Relaxed point defects in Sr3Hf2O7 (Ccce)

Each is one defect in a periodic cell, named by the atoms that it adds and removes. Nearby atoms may have rearranged, and its site needn't be the most stable one. Unless it was free, the lattice is the bulk crystal's, which may come from another functional.

Na in place of one Sr atom (Hf16NaO56Sr23, charge -1), relaxed in r2SCAN:
96
Lattice="0 0 11.457 2.8643 -10.6428 5.7285 11.4573 0 5.7285" pbc="T T T"
O 1.181 -3.185 3.134
O 3.054 -1.179 4.214
Hf 2.869 -3.26 4.321
O 2.679 -5.338 4.387
Sr 5.655 -1.308 4.357
O 4.568 -3.364 5.464
O 4.055 -7.368 5.977
O 1.703 -3.111 6
O 7.423 -3.07 5.992
O 5.9 -5.316 7.093
Sr 8.554 -5.325 7.142
O 5.475 -1.159 7.115
O 11.296 -1.168 7.15
Na 2.999 -9.328 7.201
Hf 5.718 -7.438 7.159
Sr 2.862 -5.384 7.166
Hf 5.731 -3.225 7.17
Hf 11.463 -3.23 7.176
Sr 8.724 -1.271 7.223
O 5.763 -9.483 7.311
Sr 2.914 -1.306 7.267
O 7.432 -7.387 8.339
O 4.04 -3.411 8.339
O 9.773 -3.418 8.343
O 10.273 -7.209 8.847
O 4.559 -7.242 8.855
O 1.168 -3.115 8.867
O 6.902 -3.143 8.855
Sr 11.368 -9.332 9.941
O 8.829 -1.15 9.912
O 8.772 -9.47 9.996
Sr 5.679 -9.346 9.953
Hf 2.866 -7.457 10.012
Hf 8.59 -7.385 10.025
O 2.644 -5.337 10.021
Sr 5.761 -5.333 10.034
Hf 2.864 -3.253 10.039
Hf 8.601 -3.223 10.037
O 3.061 -1.166 9.957
O 8.376 -5.301 10.12
Sr 11.508 -5.337 10.056
Sr 5.663 -1.31 10.104
Sr 11.425 -1.294 10.081
O 3.132 -9.489 10.209
O 6.911 -7.552 11.212
O 12.6 -7.54 11.165
O 4.554 -3.392 11.201
O 10.284 -3.382 11.211
O 9.78 -7.268 11.708
O 4.052 -7.217 11.714
O 1.698 -3.128 11.72
O 7.412 -3.037 11.703
Sr 8.613 -9.323 12.846
O 5.987 -5.302 12.834
O 5.495 -1.161 12.849
O 11.255 -1.174 12.837
Sr 2.933 -9.331 12.872
Hf 11.486 -7.454 12.88
Hf 5.725 -7.384 12.887
Sr 2.821 -5.338 12.899
Sr 8.589 -5.333 12.88
O 11.699 -5.338 12.867
Hf 5.735 -3.227 12.896
Hf 11.471 -3.243 12.904
O 5.549 -9.461 13.005
O 11.134 -9.486 12.986
Sr 2.904 -1.297 12.987
Sr 8.679 -1.298 12.982
O 13.142 -7.598 14.077
O 7.417 -7.464 14.074
O 4.054 -3.422 14.077
O 9.779 -3.418 14.074
O 4.546 -7.185 14.569
O 10.275 -7.208 14.569
O 6.914 -3.115 14.578
O 3.091 -9.487 15.556
O 8.79 -9.476 15.75
Sr 5.663 -9.319 15.676
Sr 11.387 -9.325 15.658
O 8.825 -1.15 15.67
Hf 2.861 -7.457 15.769
Hf 8.595 -7.401 15.752
Sr 5.761 -5.32 15.778
O 8.385 -5.305 15.818
Sr 11.494 -5.317 15.769
Hf 8.6 -3.223 15.771
Sr 11.431 -1.272 15.877
O 6.908 -7.517 16.929
O 12.629 -7.541 16.929
O 10.28 -3.358 16.939
O 9.766 -7.282 17.444
Sr 8.58 -9.321 18.597
Hf 11.456 -7.408 18.61
O 11.655 -5.321 18.552
O 11.254 -9.477 18.742
O 13.141 -7.446 19.792

Na in place of one Sr atom (Hf16NaO56Sr23, charge +1), loosely relaxed in r2SCAN:
96
Lattice="0 0 11.457 2.8643 -10.6428 5.7285 11.4573 0 5.7285" pbc="T T T"
O 1.253 -2.687 2.946
O 2.574 -5.302 4.113
Hf 2.841 -3.177 4.263
Sr 5.686 -1.34 4.365
O 3.151 -1.161 4.442
O 4.49 -3.48 5.474
O 4.069 -7.247 5.94
O 1.622 -3.206 5.903
O 7.359 -3.351 5.959
O 5.648 -1.214 7.023
Sr 2.936 -1.337 7.147
Sr 8.344 -1.341 7.124
O 5.861 -9.505 7.166
Na 2.949 -8.928 7.192
Hf 5.715 -7.462 7.191
Sr 8.456 -5.407 7.159
Sr 2.809 -5.342 7.24
Hf 11.483 -3.435 7.219
Hf 5.676 -3.311 7.157
O 5.843 -5.361 7.331
O 4.027 -3.356 8.337
O 7.417 -7.463 8.362
O 9.903 -2.885 8.374
O 1.218 -3.229 8.797
O 6.958 -3.099 8.779
O 10.313 -7.461 8.901
O 4.522 -7.421 8.859
O 8.609 -5.301 9.775
Hf 8.595 -7.421 10.022
Sr 5.717 -5.372 10.019
O 2.75 -5.342 10.001
Hf 2.861 -3.242 10.027
Hf 8.586 -3.235 10.013
O 3.125 -1.198 9.993
Sr 5.742 -9.355 10.056
Sr 11.459 -9.385 10.108
Hf 2.85 -7.465 10.055
Sr 5.7 -1.327 10.124
O 8.643 -9.486 10.154
Sr 11.36 -5.48 10.182
Sr 11.31 -1.318 10.222
O 2.902 -9.51 10.279
O 8.651 -1.167 10.257
O 6.928 -7.347 11.232
O 4.512 -3.433 11.244
O 10.245 -3.433 11.228
O 12.654 -7.462 11.251
O 4.075 -7.281 11.718
O 9.792 -7.207 11.703
O 7.392 -3.359 11.669
O 1.584 -3.099 11.672
O 5.629 -9.51 12.804
O 11.156 -9.526 12.821
Sr 2.967 -9.374 12.844
Sr 8.586 -9.348 12.801
O 5.651 -1.215 12.804
Hf 11.449 -7.503 12.933
Hf 5.74 -7.449 12.929
Sr 2.924 -5.379 12.858
Hf 5.735 -3.293 12.904
Hf 11.449 -3.301 12.879
Sr 8.556 -1.362 12.868
Sr 2.986 -1.326 12.852
O 11.307 -1.211 12.873
Sr 8.552 -5.367 12.964
O 11.593 -5.369 12.962
O 5.823 -5.362 13.051
O 7.431 -7.522 14.091
O 13.093 -7.518 14.139
O 4.037 -3.326 14.062
O 9.807 -3.32 14.126
O 4.524 -7.396 14.6
O 10.281 -7.374 14.609
O 6.939 -3.176 14.562
O 2.789 -9.557 15.623
Sr 11.305 -1.456 15.578
Sr 5.786 -5.367 15.747
O 8.513 -5.352 15.683
Sr 11.476 -5.394 15.674
Sr 11.423 -9.356 15.842
Hf 8.594 -7.463 15.782
Hf 2.828 -7.292 15.76
Hf 8.576 -3.289 15.778
O 8.74 -9.504 15.931
Sr 5.596 -9.397 15.922
O 8.661 -1.21 15.865
O 3.381 -10.198 16.87
O 6.914 -7.377 16.964
O 12.625 -7.343 16.992
O 10.274 -3.331 17.037
O 9.788 -7.241 17.483
O 11.308 -9.524 18.541
Sr 8.591 -9.358 18.588
Hf 11.456 -7.51 18.664
O 11.624 -5.334 18.938
O 13.154 -7.633 19.826

Na in place of one Sr atom (Hf16NaO56Sr23, charge +3), loosely relaxed in r2SCAN:
96
Lattice="0 0 11.457 2.8643 -10.6428 5.7285 11.4573 0 5.7285" pbc="T T T"
O 1.253 -2.691 2.929
O 2.635 -5.308 4.029
Hf 2.835 -3.167 4.25
Sr 5.674 -1.343 4.345
O 3.079 -1.154 4.481
O 4.473 -3.476 5.481
O 4.062 -7.225 5.946
O 7.346 -3.407 5.929
O 1.609 -3.323 5.875
O 5.692 -1.206 7.004
O 5.873 -9.49 7.084
Sr 8.473 -5.407 7.144
Hf 5.685 -3.278 7.148
Sr 2.87 -1.334 7.121
Sr 8.38 -1.349 7.082
Hf 5.7 -7.425 7.181
Hf 11.476 -3.456 7.227
Na 2.997 -8.873 7.315
Sr 2.824 -5.307 7.255
O 5.761 -5.346 7.386
O 7.378 -7.471 8.381
O 4.046 -3.255 8.355
O 9.912 -2.87 8.387
O 4.502 -7.509 8.84
O 1.231 -3.343 8.781
O 6.963 -3.123 8.765
O 10.279 -7.485 8.878
O 8.637 -5.307 9.768
Hf 8.595 -7.417 10.034
O 2.873 -5.342 9.999
Sr 5.722 -5.346 10.017
Hf 2.858 -3.252 10.023
Hf 8.579 -3.224 9.995
O 2.981 -1.184 10.022
O 8.58 -9.484 10.124
Sr 11.44 -9.367 10.106
Sr 5.802 -9.336 10.074
Hf 2.858 -7.459 10.064
Sr 5.709 -1.333 10.093
Sr 11.36 -5.459 10.165
Sr 11.324 -1.323 10.198
O 2.774 -9.508 10.25
O 8.567 -1.17 10.261
O 4.497 -3.375 11.25
O 10.22 -3.398 11.234
O 12.668 -7.435 11.253
O 6.939 -7.279 11.252
O 7.366 -3.426 11.647
O 4.08 -7.334 11.711
O 9.794 -7.255 11.696
O 1.573 -3.16 11.661
O 5.709 -9.506 12.792
O 11.217 -9.538 12.806
Sr 2.972 -9.375 12.832
Sr 8.575 -9.347 12.84
Sr 2.936 -5.351 12.824
Sr 2.969 -1.322 12.803
O 5.719 -1.205 12.802
Hf 11.459 -7.512 12.925
Hf 5.743 -7.448 12.919
Hf 5.734 -3.277 12.899
Hf 11.445 -3.311 12.862
Sr 8.522 -1.368 12.868
O 11.474 -1.219 12.884
Sr 8.577 -5.361 12.955
O 11.469 -5.384 12.955
O 5.698 -5.358 13.063
O 7.394 -7.473 14.123
O 4.053 -3.249 14.071
O 9.829 -3.24 14.127
O 13.071 -7.429 14.161
O 6.951 -3.207 14.544
O 4.494 -7.51 14.585
O 10.265 -7.477 14.595
O 8.626 -5.339 15.637
Sr 11.373 -1.522 15.567
Sr 11.446 -5.421 15.675
Sr 5.778 -5.334 15.734
O 2.969 -9.605 15.805
Hf 8.605 -7.443 15.785
Hf 2.838 -7.266 15.77
Hf 8.584 -3.272 15.767
O 8.645 -1.195 15.849
O 8.54 -9.496 15.912
Sr 11.491 -9.356 15.857
Sr 5.781 -9.347 15.868
O 3.21 -10.261 17.038
O 12.664 -7.272 17.036
O 6.939 -7.247 16.993
O 10.26 -3.31 17.053
O 9.813 -7.267 17.467
O 11.33 -9.539 18.509
Sr 8.624 -9.352 18.593
Hf 11.471 -7.526 18.675
O 11.6 -5.354 18.967
O 13.117 -7.767 19.909

Na in place of one Sr atom (Hf16NaO56Sr23, charge +2, atomic moments summing to 0.9 μB), loosely relaxed in r2SCAN:
96
Lattice="0 0 11.457 2.8643 -10.6428 5.7285 11.4573 0 5.7285" pbc="T T T"
O 1.242 -2.698 2.929
O 2.56 -5.297 4.059
Hf 2.836 -3.153 4.25
Sr 5.667 -1.329 4.359
O 3.115 -1.143 4.42
O 4.464 -3.481 5.485
O 4.047 -7.187 5.941
O 7.349 -3.326 5.939
O 1.603 -3.218 5.87
O 5.626 -1.204 7.027
O 5.742 -9.489 7.066
Sr 2.905 -1.336 7.146
Hf 5.708 -7.424 7.169
Sr 8.469 -5.385 7.163
Hf 11.493 -3.474 7.211
Hf 5.678 -3.289 7.154
Sr 8.355 -1.338 7.152
Sr 2.796 -5.312 7.262
O 5.857 -5.342 7.329
Na 3.041 -8.847 7.356
O 7.374 -7.527 8.377
O 4.046 -3.35 8.364
O 9.897 -2.966 8.355
O 4.501 -7.379 8.836
O 1.24 -3.267 8.764
O 6.951 -3.084 8.774
O 10.276 -7.412 8.871
O 8.555 -5.304 9.788
Hf 8.578 -7.422 10.02
Sr 5.74 -5.345 10.007
Hf 2.862 -3.232 10.026
Hf 8.575 -3.233 10.001
O 3.058 -1.173 9.978
O 8.687 -9.487 10.142
Sr 11.372 -9.366 10.097
Sr 5.715 -9.33 10.053
Hf 2.854 -7.443 10.059
O 2.719 -5.33 10.054
Sr 5.698 -1.33 10.104
O 2.966 -9.506 10.215
Sr 11.35 -5.46 10.173
Sr 11.33 -1.321 10.203
O 8.66 -1.162 10.217
O 12.663 -7.492 11.248
O 10.219 -3.426 11.231
O 6.933 -7.342 11.252
O 4.486 -3.43 11.262
O 1.544 -3.033 11.64
O 4.086 -7.27 11.709
O 9.799 -7.22 11.687
O 7.372 -3.348 11.655
O 5.645 -9.506 12.813
Sr 2.994 -9.368 12.801
Sr 8.577 -9.342 12.817
Sr 2.967 -5.323 12.818
Sr 2.972 -1.306 12.839
O 5.631 -1.199 12.784
O 11.173 -9.532 12.855
Hf 11.456 -7.51 12.92
Hf 5.739 -7.437 12.924
Sr 8.567 -5.358 12.95
O 11.578 -5.372 12.926
Hf 5.737 -3.263 12.908
Hf 11.446 -3.311 12.86
Sr 8.572 -1.362 12.878
O 11.34 -1.207 12.886
O 5.798 -5.352 13.082
O 7.387 -7.538 14.133
O 4.047 -3.304 14.072
O 9.831 -3.31 14.133
O 13.065 -7.485 14.17
O 6.957 -3.117 14.545
O 4.475 -7.48 14.588
O 10.26 -7.37 14.583
Sr 11.351 -1.557 15.572
Sr 11.49 -5.425 15.681
Sr 5.793 -5.337 15.745
O 8.497 -5.331 15.651
Sr 5.84 -9.337 15.814
Sr 11.412 -9.35 15.806
Hf 8.613 -7.418 15.783
Hf 2.822 -7.237 15.77
Hf 8.58 -3.268 15.775
O 3.016 -9.636 15.864
O 8.652 -9.487 15.908
O 8.755 -1.191 15.887
O 12.665 -7.421 17.035
O 6.937 -7.324 16.98
O 10.275 -3.401 17.031
O 3.243 -10.259 17.077
O 9.827 -7.218 17.46
O 11.232 -9.545 18.528
Sr 8.604 -9.353 18.579
Hf 11.47 -7.547 18.68
O 11.717 -5.37 18.914
O 13.106 -7.84 19.932

One interstitial F atom (FHf16O56Sr24, charge -1), loosely relaxed in r2SCAN:
97
Lattice="0 0 11.457 2.8643 -10.6428 5.7285 11.4573 0 5.7285" pbc="T T T"
O 1.176 -3.177 3.13
O 2.998 -1.132 4.195
Hf 2.862 -3.213 4.306
Sr 5.682 -1.287 4.272
O 2.692 -5.306 4.362
O 4.553 -3.274 5.462
O 4.025 -7.293 5.997
O 1.695 -3.125 5.992
O 7.418 -3.075 5.984
O 5.895 -5.302 6.941
Sr 2.885 -9.29 7.147
Hf 5.715 -7.352 7.148
Sr 2.806 -5.298 7.139
Sr 8.551 -5.286 7.141
O 5.607 -9.441 7.243
Hf 5.733 -3.238 7.157
Hf 11.47 -3.238 7.173
Sr 8.674 -1.277 7.157
O 11.288 -1.147 7.221
Sr 2.891 -1.302 7.269
O 5.597 -1.161 7.252
O 4.044 -3.423 8.346
O 7.405 -7.346 8.358
O 9.8 -3.433 8.38
O 4.558 -7.105 8.832
O 6.876 -3.395 8.847
O 10.269 -7.1 8.885
O 1.195 -3.441 8.88
O 8.413 -1.192 9.633
O 3.196 -9.405 9.707
Sr 5.71 -9.28 9.902
Sr 5.755 -1.317 9.944
O 2.928 -1.175 9.898
Sr 11.433 -1.201 9.935
O 8.712 -9.442 10.004
Sr 11.342 -9.294 10.005
Hf 2.878 -7.413 10.028
Hf 8.593 -7.347 10.047
Hf 8.573 -3.18 10.027
Sr 5.745 -5.295 10.095
Sr 11.459 -5.219 10.066
Hf 2.875 -3.258 10.051
O 2.786 -5.329 10.273
O 8.477 -5.273 10.261
O 6.893 -7.492 11.205
O 12.637 -7.507 11.218
O 4.575 -3.226 11.201
O 10.26 -3.048 11.238
O 4.052 -7.421 11.728
O 9.746 -7.373 11.746
O 1.678 -3.059 11.714
O 7.406 -2.994 11.722
O 11.512 -5.291 12.698
O 5.868 -5.292 12.788
Sr 2.928 -9.373 12.935
Sr 8.602 -9.319 12.906
Hf 5.739 -7.401 12.891
Hf 11.445 -7.373 12.89
Sr 2.857 -5.365 12.912
Sr 8.581 -5.299 12.9
Hf 5.734 -3.185 12.897
Hf 11.479 -3.194 12.926
O 5.684 -9.469 13.03
O 11.351 -9.447 12.975
Sr 2.921 -1.293 12.975
Sr 8.7 -1.224 12.983
O 5.517 -1.123 13.029
O 11.64 -1.193 13.269
O 7.432 -7.383 14.071
O 13.128 -7.3 14.087
O 4.038 -3.403 14.072
O 9.769 -3.355 14.072
O 4.545 -7.215 14.575
O 10.278 -7.216 14.588
O 6.905 -3.198 14.588
O 8.734 -9.465 15.734
Sr 11.382 -9.38 15.674
Sr 5.678 -9.329 15.696
O 8.745 -1.131 15.701
O 3.067 -9.469 15.783
Hf 2.855 -7.401 15.766
Hf 8.592 -7.386 15.768
Sr 11.508 -5.364 15.839
Sr 5.757 -5.288 15.756
O 8.428 -5.295 15.846
Hf 8.603 -3.206 15.763
Sr 11.521 -1.326 15.791
O 6.909 -7.529 16.934
O 12.648 -7.598 16.966
O 10.277 -3.323 16.954
F 12.894 -10.564 17.178
O 9.77 -7.28 17.456
O 11.677 -5.317 18.541
Sr 8.57 -9.296 18.634
Hf 11.44 -7.425 18.651
O 11.076 -9.418 18.93
O 13.145 -7.488 19.811

One interstitial F atom (FHf16O56Sr24, charge +1), loosely relaxed in r2SCAN:
97
Lattice="0 0 11.457 2.8643 -10.6428 5.7285 11.4573 0 5.7285" pbc="T T T"
O 1.207 -3.324 3.09
O 3.056 -5.313 4.151
Hf 2.891 -3.212 4.269
Sr 5.822 -1.272 4.273
O 2.672 -1.154 4.397
O 4.564 -3.155 5.467
O 1.678 -3.449 5.938
O 4.06 -7.42 5.96
O 7.427 -3.429 5.961
O 5.816 -9.474 7.074
Hf 5.753 -3.227 7.144
Hf 11.473 -3.24 7.144
Sr 2.846 -1.317 7.06
Sr 8.558 -1.335 7.127
O 11.614 -1.184 7.109
Sr 2.904 -9.319 7.2
Hf 5.735 -7.378 7.163
Sr 2.921 -5.306 7.174
O 5.563 -5.309 7.19
Sr 8.632 -5.341 7.162
O 5.946 -1.158 7.156
O 7.445 -7.328 8.333
O 9.797 -3.153 8.322
O 4.082 -3.089 8.346
O 4.589 -7.464 8.843
O 1.209 -3.352 8.823
O 6.941 -3.388 8.824
O 10.305 -7.553 8.884
O 2.789 -9.46 9.894
O 8.887 -5.369 9.919
O 3.074 -5.303 9.945
Hf 2.905 -7.383 10.004
Sr 5.673 -5.269 10
Sr 11.492 -5.247 10.05
Hf 8.618 -3.272 9.991
Hf 2.879 -3.219 10.009
Sr 5.809 -1.322 9.976
Sr 11.529 -1.302 9.994
O 8.436 -1.188 10.031
Sr 5.727 -9.332 10.108
Hf 8.507 -7.434 10.094
O 2.683 -1.156 10.12
O 8.309 -9.468 10.172
Sr 11.603 -9.366 10.33
O 12.661 -7.199 11.204
O 6.891 -7.135 11.215
O 4.563 -3.168 11.204
O 10.274 -3.132 11.212
O 9.791 -7.503 11.705
O 4.053 -7.435 11.703
O 1.694 -3.434 11.695
O 7.426 -3.444 11.679
Sr 8.556 -1.349 12.739
O 5.867 -9.457 12.8
Sr 2.775 -1.314 12.796
O 5.982 -1.135 12.805
O 11.687 -9.468 12.898
Sr 8.539 -9.341 12.923
Hf 5.735 -7.365 12.913
Hf 11.472 -7.361 12.894
Sr 2.929 -5.304 12.905
Sr 8.634 -5.31 12.922
O 11.252 -5.301 12.938
Hf 5.746 -3.203 12.879
Hf 11.484 -3.203 12.879
O 11.713 -1.155 12.862
Sr 3.038 -9.344 12.974
O 5.537 -5.292 13.005
O 7.427 -7.294 14.057
O 13.158 -7.253 14.056
O 9.804 -3.051 14.07
O 4.08 -3.023 14.067
O 4.552 -7.55 14.562
O 10.292 -7.517 14.556
O 6.948 -3.295 14.554
Sr 11.618 -9.354 15.586
O 8.399 -9.488 15.738
Hf 2.881 -7.393 15.747
Hf 8.622 -7.41 15.739
O 8.78 -5.323 15.656
Sr 11.449 -5.296 15.683
Hf 8.618 -3.226 15.745
Sr 11.512 -1.328 15.737
O 2.727 -9.483 15.784
Sr 5.776 -9.329 15.827
Sr 5.742 -5.293 15.751
O 8.481 -1.16 15.924
O 12.645 -7.216 16.871
O 10.313 -3.252 16.919
O 6.955 -7.245 16.951
O 9.814 -7.493 17.419
F 12.108 -9.676 17.987
Sr 8.41 -9.343 18.489
Hf 11.539 -7.362 18.52
O 11.309 -5.381 18.718
O 10.567 -8.864 19.672
O 13.161 -7.405 19.745

One interstitial F atom (FHf16O56Sr24, atomic moments summing to 0.9 μB), loosely relaxed in r2SCAN:
97
Lattice="0 0 11.457 2.8643 -10.6428 5.7285 11.4573 0 5.7285" pbc="T T T"
O 1.172 -3.34 3.131
Sr 5.772 -1.277 4.239
O 3.054 -5.296 4.292
Hf 2.858 -3.195 4.301
O 2.679 -1.127 4.358
O 4.534 -3.079 5.489
O 4.051 -7.495 5.963
O 1.667 -3.398 5.975
O 7.419 -3.352 5.986
O 5.539 -5.298 7.005
Sr 2.909 -5.307 7.146
Sr 2.905 -1.304 7.105
Sr 8.537 -1.311 7.141
O 5.873 -9.441 7.186
Sr 2.821 -9.313 7.158
Hf 5.731 -7.361 7.159
Sr 8.622 -5.284 7.184
Hf 5.736 -3.244 7.154
Hf 11.467 -3.173 7.165
O 11.616 -1.131 7.186
O 5.878 -1.159 7.253
O 0.418 -1.184 7.415
O 7.418 -7.205 8.34
O 9.782 -3.19 8.338
O 4.056 -3.21 8.369
O 10.302 -7.459 8.841
O 4.58 -7.281 8.846
O 6.915 -3.502 8.824
O 1.188 -3.482 8.877
O 2.943 -9.419 9.662
O 8.268 -1.201 9.781
O 8.411 -9.452 9.938
Sr 5.746 -1.311 9.945
Sr 5.711 -9.292 10.029
Hf 2.89 -7.411 10.02
Hf 2.856 -3.24 10.042
Hf 8.591 -3.202 10.012
Sr 11.494 -1.202 10.023
Hf 8.567 -7.393 10.054
Sr 5.67 -5.291 10.074
O 8.855 -5.32 10.066
Sr 11.444 -5.232 10.103
O 2.72 -1.157 10.071
Sr 11.465 -9.312 10.187
O 3.001 -5.324 10.199
O 6.905 -7.243 11.201
O 12.65 -7.223 11.223
O 4.556 -3.136 11.212
O 10.251 -3.005 11.246
O 4.07 -7.579 11.7
O 9.783 -7.555 11.704
O 1.703 -3.306 11.746
O 7.408 -3.336 11.705
O 11.209 -5.285 12.848
Sr 2.834 -1.278 12.844
O 5.943 -9.469 12.911
O 11.649 -9.453 12.911
Hf 5.736 -7.403 12.904
Hf 11.451 -7.349 12.896
Sr 2.921 -5.269 12.906
O 5.535 -5.308 12.877
Sr 8.616 -5.269 12.918
Hf 5.717 -3.211 12.886
Hf 11.479 -3.17 12.915
Sr 8.48 -1.301 12.915
O 5.865 -1.14 12.945
Sr 2.893 -9.354 13.024
Sr 8.543 -9.318 12.985
O 7.42 -7.225 14.072
O 13.11 -7.161 14.103
O 4.044 -3.119 14.082
O 9.783 -3.074 14.087
O 4.554 -7.492 14.574
O 10.277 -7.468 14.568
O 6.93 -3.358 14.56
Sr 11.551 -9.39 15.614
O 2.67 -9.461 15.717
O 8.426 -9.463 15.69
O 8.785 -5.295 15.746
Sr 11.439 -5.343 15.749
Sr 11.545 -1.299 15.721
Sr 5.792 -9.313 15.809
Hf 2.861 -7.382 15.754
Hf 8.608 -7.388 15.77
Sr 5.71 -5.304 15.763
Hf 8.608 -3.206 15.769
O 8.389 -1.141 15.827
O 6.921 -7.274 16.93
O 10.291 -3.133 16.94
O 12.64 -7.499 16.952
F 12.78 -10.537 17.364
O 9.784 -7.442 17.444
Hf 11.481 -7.302 18.603
O 11.341 -5.298 18.554
Sr 8.537 -9.287 18.686
O 11.182 -9.368 19.103
O 13.17 -7.243 19.765
